Relaxed structures from a DFT study of interstitial N in a stack of amorphous Al2O3 between W(110) electrodes with 6.2 more O per nm²

They can include metastable forms and reference structures, such as a clean host or a free molecule. Learned potentials proposed many of the starting structures, and made any amorphous part.

A periodic cell (Al66NO113W80), relaxed in r2SCAN:
260
Lattice="10.3903 0 0 -0.9665 10.9352 0 0.2203 -0.4904 27.9733" pbc="T T T"
W 0.66 0.25 0.009
W 0.178 5.72 0.015
W 5.054 9.597 0.019
W 2.43 10.256 -0.002
W 3.164 2.227 0.13
W 0.542 2.849 0.073
W 5.675 4.159 0.096
W 5.217 6.949 0.05
W 2.671 7.636 0.087
W 4.624 0.471 2.211
W 1.978 1.16 2.24
W 9.67 1.873 2.192
W 7.052 2.519 2.224
W 4.358 3.224 2.243
W 1.698 3.928 2.203
W 9.432 4.611 2.178
W 6.79 5.253 2.205
W 1.463 6.654 2.21
W 9.22 7.332 2.188
W 6.557 7.991 2.163
W 1.232 9.38 2.191
W 8.969 10.057 2.151
W 6.294 10.709 2.168
W 4.123 5.947 2.264
W 3.887 8.682 2.267
W 0.736 0.141 4.443
W 8.488 0.82 4.441
W 0.245 5.619 4.448
W 7.996 6.297 4.438
W 0.002 8.357 4.444
W 7.749 9.024 4.421
W 5.811 1.508 4.465
W 3.16 2.176 4.468
W 0.502 2.882 4.452
W 8.228 3.57 4.455
W 5.591 4.24 4.48
W 2.918 4.926 4.47
W 5.342 6.966 4.469
W 2.66 7.665 4.476
W 5.087 9.707 4.452
W 2.419 10.387 4.496
W 6.298 10.767 6.639
W 4.617 0.491 6.744
W 9.679 1.87 6.696
W 7.051 2.545 6.695
W 4.36 3.209 6.707
W 1.682 3.901 6.67
W 9.435 4.601 6.699
W 4.114 5.959 6.713
W 1.465 6.642 6.689
W 9.214 7.33 6.686
W 6.531 7.988 6.655
W 3.858 8.691 6.722
W 1.232 9.396 6.74
W 8.967 10.082 6.688
W 1.954 1.155 6.757
W 6.787 5.265 6.751
W 7.764 9.143 8.745
W 5.239 9.732 8.787
W 8.448 0.984 8.904
W 5.74 1.539 8.929
W 3.152 2.199 8.854
W 5.613 4.165 8.876
W 2.85 4.872 8.858
W 0.187 5.645 8.946
W 5.33 7.09 8.924
W 2.551 7.656 8.948
W -0.095 8.29 8.92
W 0.496 2.837 9.004
W 8.254 3.677 8.986
W 7.989 6.458 8.99
W 0.717 0.175 9.055
W 2.366 10.284 9.127
O 4.453 5.263 10.14
O 1.855 6.014 10.205
O 9.209 9.536 10.234
O 6.777 0.425 10.253
O 2.155 3.438 10.29
N 9.584 6.85 10.256
O 4.202 1.161 10.445
O 10.026 1.372 10.431
O 10.078 4.138 10.358
O 7.027 3.864 10.528
O 6.686 6.724 10.468
O 1.991 -0.171 10.596
O 2.682 8.917 10.841
Al 4.377 8.377 11.016
Al 1.102 4.336 11.645
Al 6.906 -0.022 11.934
Al 4.256 5.337 11.88
Al 1.239 9.599 11.947
Al 8.752 9.66 11.966
O 8.602 0.027 12.207
Al 4.06 1.093 12.243
O 4.874 6.973 12.197
O 5.302 9.312 12.223
Al 9.773 1.561 12.318
Al 9.488 6.784 12.332
Al 6.823 6.918 12.265
O 8.156 8.098 12.255
Al 7.228 3.987 12.385
O 0.757 7.96 12.434
O 0.806 2.741 12.51
O 5.369 4.194 12.509
O 7.964 5.593 12.54
O 2.701 5.233 12.645
O 8.331 2.583 12.7
O 0.318 5.546 12.67
O 5.743 0.879 12.928
O -0.284 10.338 12.857
O 2.418 10.526 12.959
O 3.494 2.52 13.155
Al 1.712 6.662 13.18
Al 4.974 8.24 13.689
Al 1.848 2.533 13.889
O 3.217 8.054 13.86
Al 4.924 3.409 14.085
O 6.398 7.236 14.103
O 9.859 1.19 14.191
O 6.778 3.678 14.281
O 9.304 7.342 14.407
Al 8.371 2.145 14.486
Al 2.479 9.527 14.48
Al 0.692 -0.11 14.719
Al 5.745 0.363 14.681
O 5.372 9.594 14.831
O 2.031 1.098 14.886
O 1.53 6.513 15.015
O 0.863 9.257 15.024
O 4.852 1.932 15.215
O 1.46 3.677 15.218
Al 7.765 7.34 15.216
O 4.108 4.516 15.312
O 7.168 1.178 15.428
O 8.943 3.474 15.529
Al 2.424 5.106 15.549
Al 0.235 7.673 15.501
O 3.294 10.59 15.633
Al 7.5 4.442 15.706
Al 3.337 1.124 16.084
O 7.93 5.987 16.339
Al 0.059 3.558 16.401
O 7.384 8.671 16.365
O -0.779 10.555 16.425
Al 5.695 9.129 16.531
Al 6.126 2.056 16.691
O 6.279 3.795 16.75
Al 4.616 4.284 17.119
O 9.802 7.783 17.118
O 4.499 8.025 17.135
O 0.193 5.109 17.241
O 2.838 5.245 17.298
Al 8.774 9.277 17.309
O 0.111 2.29 17.486
O 4.367 2.332 17.494
O 2.409 0.733 17.573
Al 0.505 0.699 17.93
Al 9.103 6.134 17.923
O 5.392 10.214 17.92
O 7.116 1.72 18.077
Al 3.773 6.751 18.118
O 5.189 5.618 18.195
O 2.437 8.274 18.395
O 8.263 10.522 18.448
Al 1.455 5.262 18.615
Al 3.908 9.347 18.594
O 8.207 4.578 18.666
Al 3.542 1.332 18.759
Al 7.657 0.238 18.911
O 7.836 6.957 19.093
Al 7.707 2.969 19.21
Al 6.637 5.403 19.259
O 0.223 6.437 19.293
Al 1.014 8.07 19.44
O 4.197 -0.108 19.602
O 2.914 6.062 19.572
O -0.037 9.386 19.636
O 6.09 3.614 19.748
O 0.958 1.092 19.751
O 0.923 4.088 19.83
O 4.579 8.271 19.917
O 3.323 2.578 19.963
O 8.482 1.655 20.063
Al 1.573 2.589 20.406
O 6.19 10.543 20.589
Al 0.887 -0.318 20.838
Al 3.359 7.222 20.808
Al -0.182 5.234 20.86
Al 7.867 7.159 20.874
Al 4.839 3.186 20.956
O 6.482 6.009 20.993
O 1.792 7.999 21.092
Al 5.518 9.041 21.276
Al 4.025 0.066 21.435
O 9.019 4.105 21.429
Al 8.337 0.662 21.476
O 9.46 6.819 21.533
O 3.938 4.539 21.792
O 9.813 -0.279 21.872
O 2.276 0.175 21.925
O 4.845 1.605 21.869
O 7.172 8.481 21.872
O 1.143 5.569 22.042
O 4.017 9.658 22.134
O 1.657 2.763 22.174
O 6.174 3.752 22.345
O 4.376 7.147 22.262
Al 5.398 5.539 22.384
Al 0.718 7.325 22.38
Al 2.324 4.386 22.512
Al 7.926 3.496 22.556
O 7.609 1.719 22.681
Al 8.482 9.153 23.115
O -0.108 8.674 23.207
Al 5.898 2.033 23.28
Al 1.528 1.328 23.395
Al 3.632 8.424 23.503
O 2.158 7.258 23.74
O 5.917 5.848 24.071
O 0.018 2.146 24.218
O 7.585 10.422 24.168
O 5.712 0.505 24.261
O 3.089 1.644 24.274
O 8.039 3.811 24.315
O 2.572 4.538 24.252
O 8.135 7.787 24.353
O 5.289 8.649 24.373
O 2.55 9.667 24.4
O 0.951 -0.073 24.465
O 5.284 3.137 24.636
O -0.101 5.334 24.675
Al 0.794 9.25 24.751
Al 5.947 10.279 24.836
Al 4.072 0.31 24.912
Al 9.715 3.621 24.938
Al 1.585 6.023 24.927
Al 6.497 7.327 24.909
Al 3.543 3.24 24.987
Al 9.764 0.569 25.102
Al 6.497 4.478 25.207
Al 9.207 6.7 25.367
O 0.397 7.596 25.581
O 7.667 5.827 25.876
O 8.668 1.566 26.191
O 6.874 -0.359 26.614
O 2.778 3.016 26.556
O 5.141 4.878 26.552
O 2.174 5.745 26.608
O 6.336 7.912 26.646
O 1.044 9.669 26.64
O 8.782 10.19 26.564
O 4.26 0.492 26.66
O 10.183 3.594 26.688
W 0.232 7.852 27.747
W 8.353 2.924 27.849
W 8.634 0.349 27.881
W 3.213 4.464 27.943
W 8.213 5.767 27.906
W 8.107 8.42 27.937
W 5.944 0.999 27.968

A periodic cell (Al66NO113W80), relaxed in r2SCAN:
260
Lattice="10.3903 0 0 -0.9665 10.9352 0 0.2203 -0.4904 27.9733" pbc="T T T"
W 0.636 0.21 0.003
W 0.531 2.804 0.045
W 0.156 5.679 0.007
W 5.199 6.911 0.04
W 5.035 9.558 0.013
W 3.143 2.173 0.132
W 5.649 4.111 0.086
W 2.66 7.595 0.077
W 8.941 10.007 2.143
W 4.597 0.419 2.211
W 1.951 1.109 2.233
W 9.644 1.813 2.196
W 7.027 2.463 2.213
W 4.338 3.169 2.237
W 1.672 3.871 2.187
W 9.409 4.549 2.164
W 6.765 5.198 2.187
W 1.435 6.601 2.197
W 9.193 7.278 2.175
W 6.533 7.941 2.152
W 1.204 9.329 2.185
W 6.267 10.654 2.161
W 4.096 5.896 2.254
W 3.859 8.63 2.259
W 8.456 0.767 4.431
W 8.2 3.51 4.448
W 0.226 5.56 4.418
W 7.97 6.24 4.416
W 5.318 6.909 4.449
W -0.023 8.297 4.428
W 7.715 8.973 4.423
W 5.064 9.651 4.434
W 0.708 0.075 4.46
W 5.787 1.443 4.461
W 3.123 2.123 4.466
W 0.474 2.822 4.451
W 5.559 4.175 4.457
W 2.892 4.869 4.452
W 2.629 7.62 4.457
W 2.389 10.342 4.485
W 4.567 0.434 6.714
W 9.663 1.777 6.705
W 7.02 2.468 6.693
W 4.336 3.147 6.702
W 1.654 3.844 6.674
W 9.411 4.531 6.69
W 6.742 5.229 6.702
W 4.073 5.906 6.674
W 1.419 6.563 6.663
W 9.136 7.266 6.655
W 6.488 7.954 6.663
W 3.804 8.625 6.67
W 1.179 9.331 6.736
W 8.901 10.031 6.704
W 6.276 10.702 6.671
W 1.921 1.11 6.757
W 5.066 9.812 8.75
W 8.262 3.589 8.833
W 5.608 4.217 8.823
W -0.145 8.267 8.798
W 3.149 2.192 8.865
W 2.845 4.851 8.854
W 0.119 5.667 8.898
W 7.91 6.279 8.905
W 5.161 7.064 8.895
W 7.674 8.933 8.93
W 0.635 0.119 9.02
W 8.349 0.906 9.025
W 0.476 2.792 8.998
W 2.511 7.617 8.953
W 2.359 10.204 9.032
W 5.725 1.579 9.063
O 4.486 5.335 10.126
O 6.617 10.176 10.144
O 2.138 3.449 10.242
O 7.171 4.633 10.153
O 1.754 5.949 10.203
N 9.294 9.458 10.161
O 10.063 4.173 10.33
O 6.865 7.36 10.299
O 2.074 -0.1 10.499
O 10.008 1.381 10.454
O 4.248 1.506 10.55
O 7.002 1.524 10.598
O 2.591 8.826 10.822
Al 4.342 8.486 10.989
Al 1.102 4.441 11.582
Al 6.98 0.096 11.732
Al 4.37 5.377 11.873
Al 1.215 9.656 11.88
Al 8.784 9.785 11.915
O 5.035 7.008 12.123
Al 6.926 7.124 12.167
O 5.309 9.392 12.195
O 8.637 0.138 12.346
Al 4.116 1.187 12.279
Al 9.786 1.666 12.316
O 5.466 4.15 12.42
O 8.329 8.186 12.355
O 0.834 2.841 12.474
O 8.009 5.744 12.498
O 0.761 8.018 12.521
Al 7.295 4.141 12.614
O 2.802 5.346 12.612
O 0.375 5.628 12.701
O 8.396 2.753 12.826
Al 9.551 6.904 12.789
O -0.233 10.415 12.844
O 5.784 0.891 12.91
O 2.431 10.574 12.887
O 3.508 2.606 13.204
Al 1.842 6.759 13.186
Al 5.053 8.325 13.649
O 3.278 8.097 13.781
Al 1.831 2.574 13.885
Al 4.94 3.47 14.089
O 6.479 7.335 14.079
O 10.013 1.313 14.21
O 6.736 3.959 14.358
Al 2.522 9.587 14.4
Al 5.831 0.4 14.629
Al 8.503 2.14 14.553
O 9.357 7.325 14.56
Al 0.77 -0.071 14.705
O 5.43 9.628 14.844
O 2.098 1.144 14.886
O 1.611 6.583 15.039
O 0.93 9.297 15.032
O 4.938 1.979 15.204
O 1.449 3.736 15.205
O 4.118 4.55 15.33
Al 7.755 7.376 15.285
O 7.236 1.236 15.417
O 8.936 3.508 15.6
Al 2.441 5.135 15.565
Al 0.337 7.731 15.6
O 3.349 10.63 15.565
Al 7.508 4.481 15.835
Al 3.401 1.148 16.077
Al 0.088 3.603 16.415
O 7.934 6.04 16.417
O 7.395 8.7 16.419
O -0.769 10.577 16.396
Al 5.694 9.155 16.542
Al 6.15 2.064 16.691
O 6.277 3.799 16.825
Al 4.61 4.294 17.14
O 4.502 8.042 17.142
O 0.209 5.154 17.25
O -0.542 7.834 17.176
O 2.847 5.237 17.319
Al 8.801 9.317 17.325
O 2.438 0.698 17.55
O 0.187 2.322 17.479
O 4.365 2.305 17.475
Al 0.545 0.72 17.909
O 5.392 10.232 17.933
Al 9.123 6.164 17.974
O 7.14 1.725 18.078
Al 3.782 6.768 18.138
O 5.193 5.633 18.213
O 2.434 8.271 18.398
O 8.291 10.569 18.443
Al 1.465 5.267 18.638
Al 3.908 9.352 18.602
O 8.218 4.58 18.677
Al 3.537 1.316 18.756
Al 7.671 0.248 18.922
O 7.842 6.959 19.124
Al 7.71 2.973 19.229
Al 6.641 5.404 19.273
O 0.22 6.435 19.317
Al 1.009 8.072 19.446
O 4.192 -0.117 19.61
O 2.912 6.064 19.582
O -0.046 9.381 19.64
O 0.987 1.089 19.736
O 6.091 3.612 19.754
O 0.918 4.083 19.835
O 3.331 2.579 19.948
O 4.575 8.262 19.916
O 8.479 1.653 20.08
Al 1.583 2.588 20.404
O 6.199 10.529 20.59
Al 0.884 -0.317 20.833
Al 3.353 7.221 20.819
Al -0.188 5.216 20.878
Al 7.866 7.146 20.903
Al 4.838 3.177 20.961
O 6.48 5.997 21.008
O 1.785 7.994 21.099
Al 5.518 9.03 21.28
Al 4.018 0.052 21.442
O 9.004 4.087 21.43
Al 8.335 0.649 21.49
O 9.456 6.797 21.556
O 3.93 4.527 21.793
O 9.816 -0.283 21.873
O 2.27 0.163 21.925
O 4.834 1.592 21.868
O 7.17 8.474 21.883
O 1.141 5.552 22.048
O 4.013 9.642 22.133
O 1.656 2.748 22.172
O 6.162 3.734 22.347
O 4.376 7.137 22.262
Al 5.387 5.524 22.388
Al 0.717 7.309 22.39
Al 2.321 4.369 22.524
Al 7.912 3.477 22.559
O 7.594 1.702 22.686
Al 8.481 9.138 23.125
O -0.113 8.657 23.213
Al 5.883 2.013 23.285
Al 1.516 1.308 23.395
Al 3.627 8.404 23.508
O 2.16 7.231 23.738
O 5.901 5.826 24.072
O 0.004 2.123 24.21
O 7.576 10.406 24.16
O 5.699 0.481 24.259
O 3.077 1.621 24.276
O 8.023 3.787 24.316
O 2.561 4.513 24.264
O 8.129 7.767 24.358
O 5.284 8.629 24.368
O 2.539 9.643 24.395
O 0.94 -0.094 24.464
O 5.263 3.111 24.638
O -0.116 5.308 24.671
Al 0.784 9.227 24.76
Al 5.939 10.258 24.831
Al 4.059 0.285 24.909
Al 9.702 3.598 24.93
Al 1.568 6.007 24.933
Al 6.49 7.301 24.909
Al 3.522 3.212 25.008
Al 9.756 0.544 25.105
Al 6.479 4.452 25.209
Al 9.198 6.676 25.379
O 0.4 7.558 25.575
O 7.648 5.802 25.869
O 8.649 1.53 26.184
O 5.12 4.836 26.543
O 6.861 -0.398 26.608
O 2.72 2.963 26.566
O 2.152 5.702 26.612
O 6.31 7.873 26.641
O 1.021 9.642 26.633
O 8.761 10.148 26.555
O 4.24 0.45 26.656
O 10.164 3.556 26.677
W 8.337 2.884 27.841
W 0.219 7.81 27.757
W 8.613 0.308 27.873
W 3.19 4.422 27.945
W 8.192 5.722 27.901
W 8.091 8.381 27.926
W 5.931 0.953 27.967
W 2.629 9.724 27.962

A periodic cell (Al66NO113W80), relaxed in r2SCAN:
260
Lattice="10.3903 0 0 -0.9665 10.9352 0 0.2203 -0.4904 27.9733" pbc="T T T"
W 0.638 0.2 0.016
W 5.708 1.444 -0.001
W 0.16 5.678 0.019
W 5.2 6.907 0.046
W 5.038 9.556 0.019
W 3.142 2.176 0.133
W 0.519 2.806 0.07
W 5.655 4.115 0.095
W 2.658 7.592 0.091
W 4.597 0.417 2.214
W 1.951 1.108 2.241
W 9.646 1.817 2.203
W 7.028 2.463 2.223
W 4.334 3.17 2.244
W 1.673 3.873 2.195
W 9.408 4.556 2.185
W 6.767 5.194 2.195
W 1.434 6.604 2.212
W 9.193 7.275 2.188
W 6.537 7.939 2.164
W 1.199 9.326 2.195
W 8.944 10.005 2.158
W 6.27 10.654 2.166
W 4.098 5.895 2.268
W 3.858 8.629 2.264
W 8.456 0.759 4.446
W 0.227 5.556 4.441
W 7.966 6.245 4.448
W 7.716 8.964 4.431
W 5.066 9.638 4.44
W 0.702 0.076 4.465
W 5.787 1.442 4.459
W 3.127 2.131 4.463
W 0.475 2.82 4.463
W 8.199 3.506 4.458
W 5.569 4.175 4.479
W 2.885 4.874 4.471
W 5.313 6.901 4.453
W 2.625 7.614 4.473
W -0.024 8.301 4.459
W 2.385 10.338 4.489
W 4.571 0.445 6.667
W 9.657 1.78 6.703
W 7.017 2.464 6.715
W 4.336 3.15 6.708
W 1.662 3.845 6.687
W 9.402 4.522 6.712
W 6.744 5.213 6.727
W 4.081 5.91 6.683
W 1.408 6.596 6.711
W 9.151 7.243 6.697
W 6.499 7.935 6.688
W 3.795 8.631 6.684
W 8.916 10.021 6.738
W 6.27 10.7 6.657
W 1.922 1.097 6.756
W 1.175 9.323 6.76
W 5.045 9.77 8.742
W 7.582 8.87 8.829
W 0.619 0.088 8.932
W 3.129 2.134 8.882
W 8.283 3.57 8.87
W 5.627 4.194 8.854
W 2.85 4.88 8.855
W 0.15 5.626 8.947
W 5.119 7.035 8.934
W 8.358 0.845 9.012
W 5.725 1.547 9.007
W 0.502 2.773 8.989
W 7.936 6.261 9.019
W 2.505 7.628 8.964
W -0.224 8.306 8.983
W 2.526 10.358 9.02
O 4.481 5.309 10.139
O 6.636 10.113 10.113
O 2.189 3.447 10.239
O 1.816 5.985 10.219
O -0.284 4.093 10.345
O 7.176 4.499 10.296
N 9.556 6.811 10.276
O 6.776 7.357 10.297
O 10.043 1.352 10.424
O 3.995 1.079 10.523
O 6.941 1.455 10.566
O 2.462 9.025 10.746
O -0.21 9.706 10.672
Al 4.22 8.489 11.004
Al 1.128 4.373 11.6
Al 6.975 0.054 11.715
Al 4.321 5.381 11.886
Al 1.111 9.542 11.958
Al 8.864 9.833 11.971
O 4.952 7.019 12.128
Al 6.873 7.184 12.167
O 8.287 8.257 12.214
O 5.251 9.388 12.166
O 8.655 0.149 12.274
Al 4.079 1.1 12.3
Al 9.776 1.693 12.301
O 5.413 4.152 12.41
Al 7.262 4.153 12.411
Al 9.527 6.84 12.359
O 0.872 2.773 12.453
O 7.924 5.782 12.459
O 0.779 7.922 12.523
O 2.757 5.266 12.629
O 8.393 2.78 12.714
O 0.327 5.532 12.675
O 5.761 0.859 12.892
O 2.342 10.527 12.877
O -0.233 10.401 13.005
O 3.512 2.55 13.181
Al 1.732 6.627 13.211
Al 5.009 8.337 13.653
O 3.259 8.103 13.81
Al 1.84 2.554 13.89
O 6.464 7.382 14.033
Al 4.952 3.445 14.06
O 9.957 1.356 14.201
O 6.774 3.868 14.272
O 9.336 7.349 14.414
Al 2.484 9.565 14.433
Al 8.436 2.232 14.479
Al 5.824 0.401 14.629
Al 0.731 -0.033 14.767
O 5.425 9.64 14.834
O 2.082 1.149 14.915
O 1.576 6.536 15.033
O 0.912 9.286 15.084
O 4.928 1.975 15.197
O 1.454 3.718 15.202
Al 7.786 7.399 15.2
O 4.125 4.538 15.305
O 7.233 1.253 15.38
Al 0.268 7.704 15.51
O 8.938 3.545 15.562
Al 2.444 5.115 15.565
O 3.335 10.635 15.552
Al 7.5 4.511 15.739
Al 3.402 1.154 16.084
Al 0.073 3.593 16.402
O 7.922 6.059 16.353
O 7.406 8.71 16.372
O -0.777 10.598 16.438
Al 5.709 9.151 16.527
Al 6.173 2.082 16.66
O 6.295 3.82 16.765
Al 4.629 4.295 17.118
O -0.567 7.813 17.127
O 4.515 8.042 17.138
O 0.208 5.142 17.245
O 2.857 5.236 17.309
Al 8.794 9.305 17.32
O 0.157 2.323 17.485
O 4.389 2.325 17.472
O 2.445 0.728 17.566
Al 0.54 0.73 17.931
Al 9.115 6.168 17.929
O 5.4 10.233 17.919
O 7.148 1.732 18.055
Al 3.787 6.764 18.122
O 5.2 5.631 18.198
O 2.454 8.275 18.404
O 8.28 10.539 18.465
Al 1.465 5.27 18.623
Al 3.925 9.352 18.596
O 8.217 4.593 18.663
Al 3.57 1.332 18.754
Al 7.67 0.251 18.908
O 7.844 6.969 19.104
Al 7.717 2.981 19.201
Al 6.647 5.412 19.26
O 0.231 6.445 19.304
Al 1.025 8.075 19.443
O 4.212 -0.108 19.608
O 2.924 6.066 19.574
O -0.025 9.388 19.637
O 0.972 1.098 19.749
O 6.099 3.615 19.744
O 0.932 4.091 19.834
O 4.592 8.272 19.92
O 3.34 2.58 19.954
O 8.48 1.666 20.066
Al 1.59 2.594 20.404
O 6.199 10.546 20.586
Al 0.891 -0.314 20.834
Al 3.367 7.226 20.809
Al -0.178 5.23 20.864
Al 7.872 7.157 20.884
Al 4.849 3.183 20.956
O 6.487 6.006 20.998
O 1.799 7.998 21.101
Al 5.529 9.049 21.274
Al 4.029 0.059 21.437
O 9.021 4.101 21.434
Al 8.345 0.662 21.474
O 9.463 6.813 21.542
O 3.94 4.529 21.794
O 9.82 -0.278 21.874
O 2.279 0.166 21.927
O 4.845 1.598 21.87
O 7.176 8.481 21.877
O 1.146 5.56 22.049
O 4.023 9.65 22.138
O 1.664 2.753 22.175
O 6.175 3.742 22.344
O 4.373 7.135 22.266
Al 5.397 5.532 22.383
Al 0.723 7.316 22.384
Al 2.328 4.377 22.518
Al 7.925 3.485 22.553
O 7.608 1.708 22.683
Al 8.484 9.141 23.119
O -0.109 8.659 23.216
Al 5.897 2.02 23.282
Al 1.526 1.311 23.394
Al 3.632 8.408 23.503
O 2.159 7.242 23.748
O 5.913 5.832 24.072
O 0.013 2.124 24.219
O 7.583 10.405 24.168
O 5.71 0.491 24.265
O 3.085 1.626 24.278
O 8.031 3.789 24.317
O 2.569 4.52 24.261
O 8.132 7.768 24.358
O 5.288 8.634 24.375
O 2.547 9.648 24.401
O 0.951 -0.092 24.47
O 5.275 3.119 24.636
O -0.107 5.308 24.678
Al 0.792 9.227 24.758
Al 5.945 10.263 24.834
Al 4.068 0.291 24.91
Al 9.709 3.599 24.935
Al 1.576 6.006 24.933
Al 6.491 7.31 24.907
Al 3.534 3.219 24.999
Al 9.763 0.544 25.105
Al 6.489 4.458 25.204
Al 9.202 6.676 25.369
O 0.397 7.561 25.584
O 7.664 5.799 25.879
O 8.656 1.525 26.196
O 5.136 4.846 26.547
O 6.862 -0.399 26.615
O 2.751 2.973 26.564
O 2.151 5.701 26.619
O 6.321 7.869 26.649
O 1.026 9.638 26.641
O 8.767 10.15 26.562
O 4.243 0.45 26.662
O 10.161 3.556 26.689
W 0.217 7.809 27.758
W 8.613 0.302 27.88
W 8.337 2.88 27.85
W 8.199 5.719 27.909
W 8.093 8.379 27.937
W 3.19 4.418 27.953
W 2.631 9.723 27.968
